Relaxed structures from a DFT study of the gas-phase reaction Hf(CH3)2Cp2 + Si(NH2)4 → Hf(CH3)(NH2)Cp2 + Si(CH3)(NH2)3; second reactant: a molecular model of an amino group, surface modeled: silicon nitride

They can include metastable forms and fragments. Learned potentials proposed many of the starting structures.

A free molecule (11 C, 15 H, 1 Hf and 1 N atoms, singlet), relaxed in ωB97X-D3(BJ):
28
pbc="F F F"
Hf 0.214 -0.145 0.02
C 1.814 1.434 0.351
H 1.441 2.474 0.331
H 2.311 1.288 1.326
H 2.599 1.357 -0.422
C -0.801 -1.328 2.015
H -0.663 -2.405 2.088
C -1.857 -0.677 1.334
H -2.691 -1.168 0.833
C -1.658 0.727 1.456
H -2.306 1.504 1.052
C -0.474 0.935 2.198
H -0.037 1.9 2.451
C 0.065 -0.335 2.532
H 0.99 -0.51 3.082
C -1.069 1.076 -1.767
H -1.686 1.928 -1.48
C 0.287 1.131 -2.165
H 0.901 2.028 -2.22
C 0.714 -0.189 -2.451
H 1.718 -0.481 -2.759
C -0.388 -1.06 -2.252
H -0.382 -2.143 -2.376
C -1.488 -0.282 -1.824
H -2.485 -0.655 -1.595
N 1.399 -1.826 0.068
H 1.867 -2.241 -0.724
H 1.664 -2.336 0.899
